Relaxed structures: InAs0.125Sb0.875/In0.9375Ga0.0625Sb on In0.9375Ga0.0625Sb(001)

Each layer is strained to the substrate's lattice, and an alloy is one quasirandom cell.

Bulk InAs0.125Sb0.875, strained in its (001) plane (InAs0.125Sb0.875), relaxed in r2SCAN+rVV10:
{"group": "C2", "cell": {"a": 13.002, "b": 13.002, "c": 12.874, "beta": 90.0}, "sites": [["As", "4c", 0.1228, 0.1252, 0.1225], ["In", "2a", 0, 0.2403, 0], ["In", "2a", 0, 0.7504, 0], ["In", "2b", 0, 0.25, 0.5], ["In", "2b", 0, 0.7514, 0.5], ["In", "4c", 0.0003, 0.499, 0.2478], ["In", "4c", 0.0052, 0.0053, 0.2432], ["In", "4c", 0.2437, 0.2453, 0.2414], ["In", "4c", 0.2441, 0.005, 0.0063], ["In", "4c", 0.2493, 0.9992, 0.5019], ["In", "4c", 0.2498, 0.2503, 0.7501], ["Sb", "4c", 0.1231, 0.1248, 0.6272], ["Sb", "4c", 0.1247, 0.877, 0.373], ["Sb", "4c", 0.1251, 0.373, 0.3726], ["Sb", "4c", 0.1252, 0.3734, 0.8777], ["Sb", "4c", 0.1252, 0.8767, 0.8765], ["Sb", "4c", 0.127, 0.6251, 0.6272], ["Sb", "4c", 0.127, 0.6247, 0.1228]]}

A superlattice of the two layers (4 As, 1 Ga, 47 In and 44 Sb atoms), relaxed in r2SCAN:
96
Lattice="9.1938 0 0 0 9.1938 0 0 0 38.8104" pbc="T T T"
In 0.013 4.562 0.816
In 4.584 4.592 0.765
In 0.113 0.037 0.908
In 4.489 0.009 0.863
As 2.323 0.031 2.441
Sb 6.877 0.028 2.405
Sb 2.322 4.579 2.433
Sb 6.872 4.566 2.409
In 2.31 6.995 3.928
In 2.392 2.214 4.019
In 6.889 6.899 3.987
In 6.788 2.29 4.088
Sb 0.008 2.283 5.583
As 4.577 2.28 5.598
Sb 0.015 6.91 5.581
Sb 4.585 6.907 5.596
In 4.598 0.093 7.147
In 4.584 4.498 7.125
In 9.191 0.003 7.224
In 0.008 4.593 7.2
Sb 2.315 0.013 8.813
Sb 6.877 0.014 8.818
Sb 2.314 4.581 8.81
Sb 6.877 4.581 8.816
In 2.31 6.893 10.432
In 2.298 2.299 10.454
In 6.898 2.285 10.479
In 6.883 6.907 10.455
Sb 0.017 2.28 12.098
Sb 4.583 2.28 12.096
Sb 0.015 6.913 12.098
Sb 4.582 6.915 12.092
In 0.005 4.584 13.711
In 4.595 4.6 13.683
In 0.1 0.014 13.787
In 4.505 9.193 13.765
As 2.318 0.021 15.314
Sb 6.884 0.015 15.316
Sb 2.316 4.586 15.327
Sb 6.88 4.576 15.329
In 2.306 7.001 16.82
In 2.391 2.206 16.895
In 6.895 6.9 16.917
In 6.788 2.286 16.989
Sb 0.017 2.276 18.473
As 4.566 2.274 18.481
Sb 0.031 6.917 18.5
Sb 4.571 6.914 18.5
In 4.588 0.104 20.049
In 4.562 4.487 20.005
In 0.006 0.015 20.141
In 0.035 4.581 20.093
Sb 2.322 0.036 21.743
Sb 6.87 0.025 21.715
Sb 2.322 4.558 21.735
Sb 6.874 4.57 21.656
In 2.325 6.893 23.323
In 6.868 6.88 23.296
In 2.301 2.298 23.43
In 6.894 2.314 23.357
Sb 9.185 6.891 24.925
Sb 4.628 2.303 25.038
Sb 9.164 2.302 25.03
Sb 4.605 6.891 24.977
In 4.623 4.621 26.646
In 9.168 4.633 26.626
In 4.625 9.169 26.64
In 9.166 9.157 26.62
Sb 2.294 4.602 28.23
Sb 2.294 9.189 28.23
Sb 6.9 4.697 28.32
Sb 6.9 9.094 28.32
In 2.297 2.302 29.861
In 6.897 2.299 29.853
In 2.298 6.893 29.867
Ga 6.896 6.895 29.86
Sb 4.698 6.89 31.401
Sb 9.094 6.89 31.4
Sb 4.603 2.304 31.493
Sb 9.188 2.305 31.49
In 4.636 4.626 33.104
In 9.156 4.624 33.097
In 4.62 9.165 33.081
In 9.171 9.168 33.073
Sb 2.294 4.629 34.69
Sb 2.294 9.163 34.684
Sb 6.901 9.186 34.741
Sb 6.901 4.606 34.801
In 2.298 2.298 36.29
In 6.897 2.269 36.398
In 2.28 6.897 36.366
In 6.912 6.926 36.428
Sb 0.04 2.274 37.987
Sb 4.559 2.273 37.978
Sb 4.57 6.923 38.006
Sb 0.027 6.92 38.069
